Relaxed structures: In0.75Ga0.25As/In0.1875Al0.8125As0.6875Sb0.3125 on InP(001)

Each layer is strained to the substrate's lattice, and an alloy is one quasirandom cell.

A superlattice of the two layers (Al20As42Ga5In23Sb6), relaxed in r2SCAN:
96
Lattice="8.3226 0 0 0 8.3226 0 0 0 35.9182" pbc="T T T"
In 4.162 0.018 0.605
In 0.012 0.009 0.679
Ga 4.137 4.159 0.7
In 0.038 4.166 0.75
As 6.216 0.005 2.208
As 2.212 4.17 2.221
As 6.126 4.162 2.151
As 2.119 8.318 2.232
In 2.154 2.083 3.793
In 6.176 2.097 3.765
In 2.159 6.243 3.832
In 6.177 6.231 3.768
As 8.317 2.087 5.246
As 8.302 6.24 5.281
As 4.174 2.077 5.467
As 4.199 6.247 5.506
In 8.293 0.021 6.839
In 8.296 4.145 6.83
Ga 4.182 0.021 6.867
Ga 4.182 4.141 6.856
As 2.178 0 8.277
As 6.145 4.068 8.348
As 2.172 4.161 8.255
As 6.134 0.096 8.37
In 2.127 2.093 9.845
Ga 6.177 2.093 9.836
In 2.143 6.229 9.846
In 6.186 6.233 9.841
As 8.212 2.074 11.237
As -0.001 6.254 11.333
As 4.256 2.156 11.395
As 4.169 6.162 11.496
In 4.18 0.023 12.949
In 8.296 0.027 12.889
Ga 4.195 4.136 12.874
In 8.286 4.138 12.857
As 2.181 4.13 14.279
As 6.135 4.153 14.378
As 2.059 0.018 14.474
As 6.256 0.003 14.527
In 2.112 6.164 15.938
In 2.11 2.15 15.981
In 6.207 2.124 16.041
In 6.204 6.193 16.03
As 0.022 2.229 17.546
As 0.028 6.083 17.531
As 4.13 2.102 17.649
As 4.122 6.219 17.639
In 0.088 8.317 18.917
Al 4.06 0 18.953
Al 4.144 4.159 19.03
Al 0.015 4.156 19.057
As 6.22 4.149 20.419
As 2.101 4.154 20.446
As 2.17 0.003 20.505
Sb 6.162 0.011 20.509
Al 2.115 6.229 21.832
Al 2.122 2.09 21.857
Al 6.218 6.114 21.903
Al 6.209 2.209 21.956
As 0.035 2.173 23.206
As 0.02 6.148 23.163
As 4.151 6.232 23.275
As 4.131 2.083 23.356
Al 0.091 4.18 24.624
Al 4.067 4.198 24.666
Al 4.167 8.273 24.731
In 8.304 8.305 24.688
As 2.067 4.287 26.06
Sb 6.249 4.175 26.159
As 2.159 8.204 26.161
As 6.156 8.28 26.241
In 2.12 2.122 27.533
Al 6.202 1.982 27.636
Al 2.017 6.205 27.613
Al 6.315 6.308 27.739
As 0.043 6.158 29.12
Sb 8.271 2.155 29.209
Sb 4.123 6.229 29.229
Sb 4.209 2.093 29.331
Al 0.001 4.281 30.757
In 0.108 8.213 30.761
Al 4.033 8.295 30.845
Al 4.175 4.197 30.9
As 2.053 4.194 32.208
As 6.285 4.215 32.229
As 2.159 8.311 32.399
Sb 6.165 8.303 32.359
Al 2.086 2.148 33.654
Al 6.255 2.237 33.722
Al 2.106 6.193 33.695
Al 6.235 6.114 33.792
As 0.028 2.122 35.028
As 0.033 6.217 35.047
As 4.15 2.236 35.063
As 4.144 6.103 35.115
